Relaxed structures: Fm-3m BaSe(100) on R-3m SrCN2(01-12)

6 cells of BaSe(100) on 6 of SrCN2(01-12), with [011] along [4-1-3-1]; the film is strained by +3.3% and −3.0% in the plane and +0.2% along its normal. The learned potential PET-MAD placed the film on the substrate, for up to three pairs of terminations. DFT then relaxed up to 6 Å on each side of the interface, with the rest of the substrate held and the rest of the film rigid, and the same atoms of each slab alone.

The interface (36 Ba, 36 C, 72 N, 36 Se and 36 Sr atoms), relaxed in r2SCAN+rVV10:
216
Lattice="7.9044 5.533 0 -7.9044 11.066 0 0 0 50.4" pbc="T T F"
N 0.002 2.302 7.441
N -3.95 7.835 7.441
N 0.002 7.835 7.441
N 3.954 7.835 7.441
N -3.95 13.368 7.441
N 0.002 13.368 7.441
C 0.003 1.136 7.795
Sr -1.973 3.843 7.838
Sr 1.979 3.843 7.838
C -3.95 6.669 7.795
C 0.003 6.669 7.795
C 3.955 6.669 7.795
Sr -5.925 9.376 7.838
Sr -1.973 9.376 7.838
Sr 1.979 9.376 7.838
C -3.949 12.202 7.795
C 0.003 12.202 7.795
Sr -1.973 14.909 7.838
N 0.003 5.491 8.178
N 3.956 5.491 8.178
N -3.949 11.024 8.178
N 0.003 11.024 8.178
N 3.956 11.024 8.178
N 0.003 16.557 8.178
N -1.977 3.756 10.402
N 1.975 3.756 10.402
N -5.929 9.289 10.402
N -1.977 9.289 10.402
N 1.975 9.289 10.402
N -1.977 14.822 10.402
Sr 0.001 5.396 10.838
Sr 3.953 5.396 10.838
Sr -3.952 10.929 10.838
Sr 0.001 10.929 10.838
Sr 3.953 10.929 10.838
Sr 0.001 16.462 10.838
C 1.975 2.625 10.877
C -1.977 8.158 10.877
C 1.975 8.158 10.877
C 5.927 8.158 10.877
C -1.977 13.691 10.877
C 1.975 13.691 10.877
N 1.976 1.496 11.357
N -1.977 7.029 11.357
N 1.976 7.029 11.357
N 5.928 7.029 11.357
N -1.977 12.562 11.357
N 1.976 12.562 11.357
N 0 5.188 13.471
N 3.952 5.188 13.471
N -3.952 10.721 13.471
N 0 10.721 13.471
N 3.952 10.721 13.471
N 0 16.254 13.471
C 0 4.065 13.979
C 3.952 4.065 13.979
Sr -1.976 6.832 13.979
Sr 1.976 6.832 13.979
Sr 5.928 6.832 13.979
C -3.952 9.598 13.979
C 0 9.598 13.979
C 3.952 9.598 13.979
Sr -5.928 12.364 13.979
Sr -1.976 12.364 13.979
Sr 1.976 12.364 13.979
C 0 15.131 13.979
N 0 2.942 14.487
N 3.952 2.942 14.487
N -3.952 8.475 14.487
N 0 8.475 14.487
N 3.952 8.475 14.487
N 0 14.008 14.487
N -1.976 6.599 16.589
N 1.976 6.599 16.589
N 5.928 6.599 16.589
N -5.928 12.132 16.589
N -1.976 12.132 16.589
N 1.976 12.132 16.589
Sr 0 2.71 17.097
C -1.976 5.476 17.097
C 1.976 5.476 17.097
C 5.928 5.476 17.097
Sr -3.952 8.243 17.097
Sr 0 8.243 17.097
Sr 3.952 8.243 17.097
C -5.928 11.01 17.097
C -1.976 11.009 17.097
C 1.976 11.009 17.097
Sr -3.952 13.776 17.097
Sr 0 13.776 17.097
N -1.976 4.354 17.606
N 1.976 4.354 17.606
N 5.928 4.354 17.606
N -5.928 9.887 17.606
N -1.976 9.887 17.606
N 1.976 9.887 17.606
N -0.008 2.436 19.742
N -3.889 7.973 19.702
N -0.064 8.099 19.66
N 4.008 8.087 19.651
N -0.051 13.531 19.691
N -3.94 13.609 19.745
C 3.97 6.913 20
C -0.047 6.94 20.062
C -4.003 12.447 20.139
C 0.06 1.308 20.231
Sr 1.928 4.137 20.175
Sr 5.964 4.188 20.184
C -3.944 6.851 20.204
Sr 1.982 9.588 20.214
Sr -2.002 9.724 20.185
C 0.009 12.396 20.16
Sr -1.966 4.15 20.257
Sr -5.909 9.49 20.336
N 3.936 5.749 20.382
N -0.029 5.793 20.493
N -4.052 11.301 20.579
N 0.058 11.267 20.639
N 0.115 0.185 20.729
N -3.992 5.737 20.72
N 1.946 7.892 22.415
N 1.961 13.379 22.689
N 1.92 4.476 22.814
N 5.732 4.459 22.837
N -2.056 9.988 22.785
N -1.87 4.384 22.918
Sr 3.822 6.162 22.875
Sr 0.033 6.207 23.068
C 1.996 8.923 23.078
Sr -3.855 11.893 23.081
C 1.861 3.298 23.171
C -2.023 8.854 23.249
C -5.762 8.955 23.189
Sr 0.052 11.525 23.199
C -1.923 14.391 23.236
C -1.975 3.211 23.284
Sr -3.957 6.126 23.301
Sr -0.026 0.392 23.357
N 1.793 2.13 23.53
N 5.831 7.56 23.615
N -5.602 10.11 23.601
N -1.672 13.253 23.623
N -1.979 7.701 23.685
N 2.041 10 23.676
Se 1.347 6.632 26.106
Ba 0.707 3.412 26.222
Se -5.292 7.489 26.344
Se 3.918 3.029 26.43
Se -1.312 10.466 26.364
Ba -4.75 10.706 26.416
Ba -0.807 13.624 26.414
Se -0.047 0.205 26.483
Se -2.649 4.085 26.509
Ba 4.713 6.385 26.473
Ba -1.955 7.261 26.488
Ba 1.977 9.859 26.478
Se 0.647 3.476 29.621
Ba -0.017 0.259 29.729
Ba 3.918 3.008 29.658
Ba -2.629 3.975 29.706
Se 4.59 6.269 29.675
Ba 1.3 6.675 29.657
Se -1.968 7.21 29.732
Ba -5.302 7.588 29.672
Se 1.941 9.891 29.735
Ba -1.339 10.427 29.688
Se -4.649 10.816 29.67
Se -0.678 13.636 29.703
Se -0.021 0.261 32.993
Se 3.931 3.027 32.993
Ba 0.638 3.488 32.993
Se -2.656 3.949 32.993
Ba 4.59 6.255 32.993
Se 1.296 6.716 32.993
Ba -1.997 7.177 32.993
Se -5.291 7.638 32.993
Ba 1.955 9.943 32.993
Se -1.339 10.404 32.993
Ba -4.632 10.866 32.993
Ba -0.68 13.632 32.993
Ba -0.021 0.261 36.303
Ba 3.931 3.027 36.303
Se 0.638 3.488 36.303
Ba -2.656 3.949 36.303
Se 4.59 6.255 36.303
Ba 1.296 6.716 36.303
Se -1.997 7.177 36.303
Ba -5.291 7.638 36.303
Se 1.955 9.943 36.303
Ba -1.339 10.404 36.303
Se -4.632 10.866 36.303
Se -0.68 13.632 36.303
Se -0.02 0.262 39.614
Se 3.932 3.029 39.614
Ba 0.641 3.49 39.62
Se -2.655 3.951 39.614
Ba 4.593 6.256 39.62
Se 1.297 6.717 39.614
Ba -1.993 7.178 39.62
Se -5.29 7.639 39.614
Ba 1.959 9.945 39.62
Se -1.338 10.406 39.614
Ba -4.628 10.867 39.62
Ba -0.676 13.633 39.62
Ba -0.018 0.26 42.845
Ba 3.934 3.026 42.845
Ba -2.653 3.948 42.845
Ba 1.299 6.715 42.845
Ba -5.288 7.637 42.845
Ba -1.336 10.403 42.845
Se 0.641 3.489 42.87
Se 4.593 6.255 42.87
Se -1.993 7.177 42.87
Se 1.959 9.944 42.87
Se -4.628 10.866 42.87
Se -0.676 13.633 42.87

The strained slab of Fm-3m BaSe(100) alone (36 Ba and 36 Se atoms), relaxed in r2SCAN+rVV10:
72
Lattice="7.9044 5.533 0 -7.9044 11.066 0 0 0 30.24" pbc="T T F"
Se -0.018 0.333 6.898
Se 3.933 3.1 6.895
Ba 0.64 3.56 6.923
Se -2.653 4.021 6.896
Ba 4.593 6.325 6.921
Se 1.298 6.788 6.899
Ba -1.996 7.247 6.92
Se -5.289 7.711 6.896
Ba 1.956 10.014 6.92
Se -1.336 10.477 6.896
Ba -4.633 10.936 6.921
Ba -0.68 13.701 6.921
Ba -0.021 0.332 10.148
Ba 3.931 3.099 10.149
Ba -2.656 4.021 10.147
Ba 1.296 6.789 10.149
Ba -5.292 7.71 10.148
Ba -1.338 10.476 10.148
Se 0.637 3.562 10.156
Se 4.59 6.327 10.156
Se -1.998 7.249 10.154
Se 1.955 10.017 10.154
Se -4.632 10.939 10.156
Se -0.681 13.704 10.154
Se -0.023 0.333 13.468
Se 3.93 3.099 13.468
Ba 0.636 3.56 13.468
Se -2.657 4.021 13.468
Ba 4.588 6.327 13.468
Se 1.295 6.788 13.468
Ba -1.999 7.249 13.468
Se -5.292 7.71 13.468
Ba 1.954 10.015 13.468
Se -1.34 10.476 13.468
Ba -4.633 10.938 13.468
Ba -0.681 13.704 13.468
Ba -0.023 0.333 16.778
Ba 3.93 3.099 16.778
Se 0.636 3.56 16.778
Ba -2.657 4.021 16.778
Se 4.588 6.327 16.778
Ba 1.295 6.788 16.778
Se -1.999 7.249 16.778
Ba -5.292 7.71 16.778
Se 1.954 10.015 16.778
Ba -1.34 10.476 16.778
Se -4.633 10.938 16.778
Se -0.681 13.704 16.778
Se -0.022 0.334 20.089
Se 3.93 3.101 20.089
Ba 0.64 3.562 20.095
Se -2.656 4.023 20.089
Ba 4.592 6.328 20.095
Se 1.296 6.789 20.089
Ba -1.995 7.25 20.095
Se -5.291 7.712 20.089
Ba 1.957 10.017 20.095
Se -1.339 10.478 20.089
Ba -4.63 10.939 20.095
Ba -0.677 13.705 20.095
Ba -0.02 0.332 23.32
Ba 3.932 3.098 23.32
Se 0.64 3.561 23.345
Ba -2.655 4.02 23.32
Se 4.592 6.327 23.345
Ba 1.298 6.787 23.32
Se -1.995 7.249 23.345
Ba -5.29 7.709 23.32
Se 1.957 10.016 23.345
Ba -1.337 10.475 23.32
Se -4.63 10.938 23.345
Se -0.677 13.705 23.345
